Relaxed structures: amorphous La35Zr35Al30 oxide

A learned potential made each cell by melting and quenching, and DFT then relaxed it at 0 K.

A cell of the glass, with its volume free (Al11La13O62Zr13), relaxed in r2SCAN+rVV10:
99
Lattice="11.1073 0 0 0 11.1073 0 0 0 11.1073" pbc="T T T"
O 8.147 8.241 0.445
O 0.011 0.988 0.459
O 6.757 4.43 0.483
O 0.305 8.555 0.543
O 2.77 0.87 0.605
La 5.118 1.099 0.654
Zr 1.56 10.313 0.768
Al 7.636 2.984 0.925
O 9.363 3.307 0.85
Al 4.053 7.742 1.045
O 5.663 8.387 1.323
O 2.951 9.096 1.358
Zr 1.858 2.668 1.478
O 3.708 3.389 1.45
O 9.836 6.182 1.602
Zr 7.408 9.892 1.804
O 8.829 0.085 1.903
La 7.193 6.329 1.877
La 1.395 6.83 1.944
Al 10.356 0.825 2.038
O 6.613 2.29 2.159
O 1.057 4.499 2.187
Zr 10.021 4.31 2.491
O 3.779 6.686 2.497
O 0.564 10.767 2.507
O 5.89 10.954 2.662
O 10.8 2.271 2.912
O 8.153 4.603 3.135
O 7.486 8.61 3.41
Al 6.335 1.335 3.614
O 2.182 2.12 3.644
La 4.038 4.503 3.794
O 6.008 5.791 3.883
O 1.207 8.233 4.031
Al 0.472 9.83 3.957
La 5.152 8.283 4.096
O 4.847 1.987 4.396
O 9.262 6.877 4.435
O 9.947 9.782 4.43
O 10.321 4.302 4.58
Al 8.751 8.541 4.639
O 3.611 10.091 4.609
O 7.548 1.053 4.776
Zr 0.519 2.774 4.848
Zr 3.218 0.919 5.017
O 1.806 4.59 5.126
Zr 7.835 5.436 5.077
O 1.195 10.735 5.335
O 3.529 7.301 5.595
O 10.105 1.74 5.838
La 11.095 6.24 5.801
Zr 2.35 8.885 5.842
Al 8.352 2.054 5.917
O 7.496 3.617 5.917
O 6.809 7.114 5.876
O 4.374 4.481 6.207
O 8.555 9.08 6.336
O 1.942 2.216 6.358
O 5.461 9.089 6.516
La 10.254 10.605 6.774
O 4.123 0.79 6.864
O 9.037 5.8 6.876
O 0.712 8.25 6.886
Zr 2.433 4.265 7.074
Al 7.083 8.579 7.054
La 5.606 2.723 7.294
La 4.985 6.477 7.346
O 7.794 1.447 7.546
O 0.555 4.684 7.667
O 2.821 9.663 7.696
Zr 4.759 10.237 8.011
O 2.936 5.94 8.319
Al 8.796 6.635 8.35
O 3.446 3.191 8.531
O 7.184 7.4 8.451
O 6.841 9.813 8.474
La 2.358 1.219 8.692
O 0.119 1.655 8.79
O 5.869 4.575 8.771
O 10.01 7.735 8.984
O 5.225 0.792 9.225
La 1.581 7.808 9.177
Zr 7.508 0.511 9.327
O 9.354 10.831 9.349
O 4.553 8.839 9.559
La 10.73 3.971 9.71
O 8.609 5.581 9.797
O 1.11 10.402 9.839
Al 10.805 0.418 9.945
Al 6.877 5.211 10.032
Zr 6.418 8.5 10.217
La 3.696 4.728 10.423
O 0.388 6.047 10.505
O 7.282 1.985 10.628
O 5.862 6.554 10.626
O 1.67 3.346 10.694
Zr 9.955 7.335 10.991
O 6.686 10.448 11.039
O 2.969 6.831 11.079

A cell of the glass, with its volume free (Al11La13O62Zr13), relaxed in r2SCAN+rVV10:
99
Lattice="11.1051 0 0 0 11.1051 0 0 0 11.1051" pbc="T T T"
O 0.052 3.797 0.456
O 10.48 9.425 0.616
Al 7.198 8.403 0.654
Zr 1.438 9.842 0.686
O 3.452 10.107 0.764
O 5.961 1.403 0.868
O 5.366 5.977 1.108
O 8.898 0.516 1.261
O 1.249 7.72 1.322
O 5.901 9.243 1.318
La 4.395 3.78 1.458
Zr 7.624 2.161 1.586
Zr 10.138 7.494 1.559
O 8.089 7.345 1.702
O 1.971 2.574 1.883
Al 4.403 9.499 2.075
O 6.747 3.866 2.205
O 2.375 5.284 2.203
Zr 0.486 4.067 2.548
Al 2.295 6.996 2.519
O 1.303 10.563 2.558
O 10.733 5.926 2.747
O 3.694 8.02 2.67
O 9.846 3.217 3.164
La 6.573 5.969 3.156
O 10.256 8.627 3.195
La 9.912 10.879 3.276
O 4.396 10.501 3.487
O 7.813 1.534 3.629
La 2.487 1.127 3.731
O 4.913 1.907 3.872
O 4.541 4.487 4.047
O 7.655 9.993 4.004
Zr 6.145 0.24 4.257
O 1.893 6.937 4.259
Al 8.596 2.956 4.386
O 1.502 3.78 4.481
O 0.346 0.92 4.787
O 7.303 4.137 4.824
Zr 2.894 5.261 4.874
La 10.683 7.372 4.977
La 3.371 8.813 5.03
O 8.114 7.129 5.102
O 4.552 6.82 5.292
Zr 5.444 3.155 5.412
Zr 7.701 8.975 5.746
O 9.77 9.683 5.696
O 5.711 9.873 5.751
O 2.618 10.968 5.829
O 6.407 1.345 6.024
O 9.206 2.761 6.005
O 10.598 5.376 6.306
O 1.234 8.667 6.276
Zr 0.5 10.606 6.257
O 3.951 2.459 6.616
La 0.315 3.083 6.595
La 8.048 5.17 6.865
O 3.002 5.251 6.86
O 5.705 4.651 7.077
La 4.486 0.231 7.27
Zr 4.734 6.596 7.289
O 10.718 0.962 7.376
O 6.641 7.372 7.479
La 8.367 1.161 7.736
O 3.64 8.476 7.656
O 7.883 9.74 7.711
Al 10.884 6.131 7.863
O 9.404 7.078 7.998
Al 1.846 8.635 8.139
O 1.134 7.037 8.323
O 1.2 10.317 8.255
O 8.546 3.418 8.547
La 3.914 3.705 8.678
O 1.252 2.219 8.886
O 11.029 4.711 8.866
Zr 7.958 8.142 8.874
Al 0.357 0.605 9.039
O 6.282 1.954 9.115
O 4.499 6.223 9.334
O 5.047 10.766 9.433
O 9.751 0.356 9.583
Al 7.123 3.46 9.715
O 7.603 5.336 9.795
O 2.112 8.6 10.029
La 4.402 8.752 10.164
Zr 9.611 4.519 10.276
O 6.523 7.564 10.337
Al 5.257 1.13 10.383
O 5.573 4.042 10.406
O 3.685 1.921 10.502
Al 5.927 5.828 10.505
La 1.518 6.213 10.498
O 2.646 4.254 10.576
O 8.161 9.36 10.61
O 0.993 0.461 10.782
Zr 1.695 2.446 10.909
O 10.188 6.371 10.896
Al 9.356 10.602 11.027
O 8.313 3.088 11.051

A cell of the glass, with its volume free (Al11La13O62Zr13), relaxed in r2SCAN+rVV10:
99
Lattice="11.1004 0 0 0 11.1004 0 0 0 11.1004" pbc="T T T"
O 1.22 3.698 0.122
O 0.026 10.402 0.234
Al 7.656 6.154 0.313
O 5.997 6.709 0.281
Zr 4.247 0.797 0.499
O 5.881 2 0.515
La 11.079 5.501 0.583
Zr 5.341 8.757 0.561
La 1.106 1.463 0.751
Al 9.537 9.862 0.805
Al 4.453 6.072 0.892
Al 6.284 3.568 1.089
O 8.311 0.012 1.202
O 2.625 10.944 1.52
O 4.851 4.516 1.589
La 1.599 8.783 1.678
Zr 9.101 2.09 1.889
O 8.421 6.121 1.86
O 4.157 7.466 1.917
O 3.249 2.246 2.029
O 7.032 8.697 1.969
O 5.129 10.477 1.969
O 9.846 8.913 2.238
O 10.03 3.891 2.302
O 1.118 6.488 2.317
O 7.438 3.469 2.398
O 10.712 1.1 2.486
Al 3.879 3.669 2.814
Zr 7.001 10.599 2.765
Al 8.662 4.768 3.075
O 8.165 1.178 3.43
Zr 8.553 7.772 3.439
La 3.595 0.457 3.73
O 5.037 2.979 3.93
O 3.066 9.199 3.946
O 3.169 4.738 4.037
O 9.543 6.013 4.053
O 6.88 6.768 4.132
O 5.896 0.394 4.412
La 0.802 5.824 4.368
La 4.638 7.469 4.435
O 7.893 9.704 4.384
La 10.122 11.077 4.477
Zr 6.912 2.399 4.567
O 0.152 8.309 4.597
O 7.99 4.125 4.707
O 1.499 11.081 4.722
Zr 1.765 9.165 5.515
O 10.95 1.795 5.645
O 2.608 7.262 5.739
O 8.719 7.695 5.69
O 3.156 2.131 5.844
Zr 4.16 3.97 5.777
Zr 7.738 5.883 5.842
O 8.011 1.182 6
O 5.431 5.648 6.103
Zr 6.792 10.566 6.193
O 5.965 2.985 6.28
Al 10.295 8.144 6.289
O 5.22 9.265 6.268
Zr 1.573 1.17 6.504
O 10.886 9.821 6.519
O 0.324 6.765 6.695
O 9.418 4.962 6.837
O 2.782 4.882 6.998
Al 1.987 6.439 7.317
O 2.239 10.393 7.265
La 9.639 2.52 7.357
O 5.747 0.65 7.825
O 7.718 9.836 7.814
Al 5.894 2.422 7.923
O 7.376 6.438 7.852
O 0.942 2.14 8.115
O 9.845 8.004 8.115
Zr 10.173 5.94 8.386
O 3.016 7.486 8.368
O 4.733 3.62 8.487
La 5.167 5.998 8.488
La 4.271 9.838 8.455
O 7.444 2.701 8.742
O 9.649 0.639 8.765
O 1.056 5.711 8.868
Zr 7.896 8.173 8.916
La 10.967 10.019 8.966
La 2.39 3.6 9.233
O 9.793 4.227 9.432
O 5.921 8.265 9.455
La 7.601 0.426 9.848
Al 8.326 3.534 10.008
Al 2.508 7.295 10.065
O 2.994 1.322 10.191
O 8.822 6.629 10.193
O 8.767 9.394 10.364
O 5.392 10.563 10.52
O 3.465 5.857 10.553
O 0.964 7.606 10.814
O 3.446 8.689 10.755
O 7.183 4.482 10.947
O 8.876 2.249 11.03

A cell of the glass, with its volume free (Al11La13O62Zr13), relaxed in r2SCAN+rVV10:
99
Lattice="11.0519 0 0 0 11.0519 0 0 0 11.0519" pbc="T T T"
O 3.928 9.037 0.013
Zr 3.389 0.318 0.138
O 5.366 0.471 0.055
O 10.683 1.962 0.055
Zr 0.291 6.648 0.259
La 8.029 5.126 0.473
O 9.796 10.476 0.571
O 7.873 2.54 0.674
La 7.526 10.284 0.838
O 3.617 4.377 0.948
La 1.463 3.37 1.009
O 1.314 10.953 0.968
O 5.543 7.334 1.26
Al 10.753 0.748 1.413
O 0.435 8.469 1.417
O 0.689 5.397 1.802
O 9.489 6.718 1.758
Al 4.346 8.716 1.767
O 3.696 1.794 1.974
Al 1.791 9.502 2.143
O 3.431 10.346 2.061
O 6.621 4.537 2.247
Al 9.998 8.288 2.444
O 0.615 2.014 2.632
O 9.456 3.861 2.586
O 7.006 0.67 2.702
O 9.491 1.056 2.654
Zr 7.565 2.705 2.694
Zr 4.489 3.937 2.681
O 2.915 8.01 2.675
O 5.707 9.474 2.667
O 8.51 9.102 2.841
Zr 5.013 0.47 2.939
La 6.612 7.119 3.424
Zr 10.414 5.54 3.456
Al 10.217 2.437 3.677
O 5.647 2.56 3.719
O 4.676 5.723 3.705
O 1.113 10.105 3.65
O 2.965 3.646 3.937
O 10.726 7.779 3.99
La 2.137 1.307 4.23
O 1.229 5.845 4.414
Zr 3.101 6.814 4.446
La 8.61 10.911 4.435
O 8.476 2.38 4.488
O 8.678 6.218 4.521
O 4.292 0.283 4.754
O 10.77 3.827 4.804
Al 0.773 8.882 4.841
O 10.746 1.201 5.15
O 4.965 7.81 5.26
O 2.198 8.283 5.697
Zr 1.368 4.437 5.956
O 10.633 9.559 5.964
La 4.63 3.48 6.073
O 3.104 5.56 6.128
O 2.35 2.683 6.154
Al 0.188 0.096 6.448
La 9.451 7.279 6.444
O 1.915 0.201 6.59
La 9.164 2.777 6.591
O 8.453 0.555 6.671
La 4.014 10.09 6.704
Al 5.551 7.202 6.792
O 5.703 5.47 6.992
O 7.206 7.755 7.085
O 6.841 3.029 7.275
O 0.396 5.889 7.26
O 8.889 5.184 7.477
O 4.185 1.483 7.593
O 0.367 3.219 7.744
O 6.155 10.331 7.727
O 10.764 0.444 8.109
Zr 2.279 1.862 8.144
O 4.589 7.952 8.082
O 3.061 3.953 8.221
La 2.463 6.754 8.225
Al 9.068 11.022 8.168
Zr 7.047 4.791 8.306
Al 7.204 9.044 8.324
O 8.965 9.307 8.375
Zr 10.6 4.771 8.83
La 6.095 1.31 8.922
O 2.462 11.012 9.336
O 8.386 0.828 9.548
O 8.935 3.629 9.503
O 5.839 3.636 9.677
O 6.755 6.135 9.828
O 1.051 7.819 9.769
O 3.859 6.126 9.916
Zr 3.962 4.127 10.008
O 6.767 8.919 10.02
La 0.364 9.98 9.985
O 1.107 5.02 10.14
O 9.785 6.151 10.182
O 2.889 2.278 10.257
Zr 5.234 7.594 10.307
Al 9.06 2.162 10.5

A cell of the glass, with its volume free (Al11La13O62Zr13), relaxed in r2SCAN+rVV10:
99
Lattice="11.1007 0 0 0 11.1007 0 0 0 11.1007" pbc="T T T"
O 4.833 6.686 0.094
O 10.338 6.476 0.525
O 4.366 9.127 0.709
O 1.41 8.379 0.782
O 4.306 0.756 0.854
O 0.943 4.172 0.933
O 9.94 9.693 0.873
La 5.804 4.938 1.082
Zr 1.367 6.311 1.122
La 2.238 2.017 1.286
La 7.656 9.477 1.573
O 0.025 1 1.704
Al 4.403 7.61 1.684
La 9.773 4.519 1.807
O 2.372 10.643 1.858
La 6.351 1.695 1.974
Al 4.153 10.364 1.997
O 3.133 6.4 2.061
Zr 0.406 10.025 2.062
O 8.5 0.79 2.168
O 4.218 3.307 2.17
O 7.77 3.707 2.449
O 6.092 7.539 2.35
O 5.704 10.65 2.867
O 0.343 6.145 3.122
O 3.862 8.794 3.15
Zr 9.862 1.318 3.545
O 8.564 7.13 3.5
O 6.08 5.114 3.607
O 10.621 3.242 3.747
Al 6.822 6.712 3.695
O 0.87 8.671 3.684
O 10.324 10.447 3.716
Zr 4.344 3.847 4.137
O 2.176 4.035 4.128
O 1.283 1.046 4.232
Al 7.366 3.747 4.183
Al 2.518 8.411 4.179
O 5.973 2.621 4.296
Al 1.367 5.541 4.456
Zr 10.275 7.447 4.508
O 8.4 2.277 4.708
O 2.579 6.806 4.921
Al 1.935 2.466 5.014
La 5.506 9.524 5.023
O 6.246 7.281 5.261
O 3.66 2.332 5.366
O 2.629 9.65 5.474
Zr 0.693 10.58 5.458
O 7.801 4.677 5.682
O 0.013 5.86 5.682
O 7.641 10.281 5.785
O 4.444 4.865 5.918
O 10.555 8.993 5.904
O 10.322 0.876 6.018
La 10.136 3.42 6.085
La 6.708 1.517 6.292
O 9.068 7.123 6.262
O 1.319 2.944 6.563
Zr 3.83 6.61 6.654
O 4.987 11.033 6.653
Zr 7.129 6.285 6.843
Zr 8.775 9.246 7.004
O 4.396 8.467 7.078
Al 10.14 6.176 7.432
O 1.331 10.969 7.424
Zr 3.331 10.252 7.495
La 3.49 3.36 7.614
Al 9.897 0.937 7.731
O 8.578 2.117 7.721
O 2.332 6.043 7.733
O 7.331 8.173 7.867
O 5.48 6.091 8.004
O 5.778 2.674 8.124
O 10.726 4.646 8.187
O 3.273 1.121 8.362
O 8.502 5.804 8.37
O 9.315 10.549 8.427
O 10.719 7.331 8.629
Al 1.55 1.122 8.898
O 10.971 1.718 8.876
Al 1.373 7.01 8.897
O 2.219 8.528 9.064
La 7.732 3.688 9.325
O 4.233 10.027 9.381
La 5.565 8.044 9.512
La 5.352 0.972 9.835
O 2.031 2.769 9.811
Zr 0.408 3.919 9.936
O 1.452 5.847 10.206
Zr 9.01 6.899 10.228
O 1.495 0.137 10.406
O 7.671 8.227 10.742
Zr 2.583 9.61 10.731
O 9.755 3.223 10.779
La 9.602 0.672 10.912
O 7.23 0.095 11.022
O 6.238 2.962 10.965
O 7.883 5.432 10.99

A cell of the glass, with its volume free (Al11La13O62Zr13), relaxed in r2SCAN+rVV10:
99
Lattice="10.9803 0 0 0 10.9803 0 0 0 10.9803" pbc="T T T"
O 8.453 9.448 0.024
Zr 10.324 10.529 0.08
O 7.548 1.352 0.314
O 0.419 1.396 0.448
O 1.303 9.607 0.516
La 4.628 7.682 0.812
O 9.022 6.407 1.211
O 6.201 6.197 1.28
Zr 7.088 10.611 1.47
O 3.269 2.019 1.698
Zr 8.696 2.42 1.741
O 10.435 3.63 1.731
O 7.496 3.898 1.657
Zr 10.786 5.702 1.712
O 9.342 0.061 1.787
Zr 1.368 2.807 1.797
La 5.001 4.093 1.834
O 5.114 0.047 2.126
Al 1.506 8.953 2.154
O 0.877 7.303 2.291
O 1.76 4.773 2.498
O 3.132 8.392 2.654
O 7.01 9.038 2.732
Al 3.98 1.055 2.981
O 7.512 1.203 3.018
La 7.62 6.475 3.134
O 4.232 6.064 3.248
O 0.587 9.917 3.275
O 1.08 1.743 3.594
Zr 2.345 6.505 3.635
O 10.113 5.731 3.889
La 9.096 10.082 3.901
O 4.683 2.285 4.009
O 9.297 2.98 4.034
O 6.267 4.604 4.018
O 3.094 10.976 4.014
Al 1.353 0.023 4.421
La 4.964 9.305 4.39
Al 10.714 2.131 4.64
O 8.903 7.877 4.561
La 7.12 2.558 4.915
O 6.121 7.261 4.855
O 1.067 7.698 4.911
O 10.545 0.51 5.233
Al 9.841 4.548 5.202
Zr 4.991 5.558 5.207
Al 10.407 7.19 5.225
O 2.803 5.24 5.322
O 7.257 10.428 5.499
Al 4.103 2.354 5.659
O 3.526 7.865 5.651
O 0.067 3.371 5.787
O 8.259 4.577 5.982
O 1.714 10.311 6.148
Al 1.95 8.532 6.174
O 5.171 3.61 6.264
O 10.82 5.779 6.329
O 2.532 2.581 6.385
O 4.532 0.849 6.511
La 7.529 7.979 6.636
Zr 1.579 4.403 6.742
O 10.009 8.379 6.707
O 5.431 9.195 7.048
O 5.944 5.955 7.148
Zr 6.334 0.015 7.274
O 8.031 1.377 7.335
Al 7.478 5.052 7.453
La 10.004 10.693 7.503
Zr 2.576 0.738 7.677
O 1.79 8.049 7.86
La 4.218 7.561 8.119
O 0.723 1.354 8.175
O 3.02 5.317 8.182
O 8.429 6.279 8.298
O 7.693 9.721 8.362
La 10.617 6.945 8.505
O 0.669 4.377 8.609
O 7.138 3.856 8.669
La 4.757 3.7 8.772
O 5.975 1.128 8.958
O 3.265 1.998 9.034
O 2.921 10.265 9.099
Zr 7.828 1.984 9.356
O 10.974 9.321 9.374
O 9.618 0.828 9.589
Zr 0.146 2.618 9.733
O 6.245 7.527 9.716
Al 1.764 9.042 9.729
Al 7.122 9.057 9.909
Zr 2.169 5.425 10.1
O 9.272 3.327 10.217
O 2.778 7.613 10.196
La 7.65 5.48 10.636
La 4.351 0.82 10.742
O 5.355 2.983 10.836
O 0.389 6.138 10.752
O 1.662 3.584 10.869
O 5.85 9.857 10.881
O 3.943 5.372 10.971
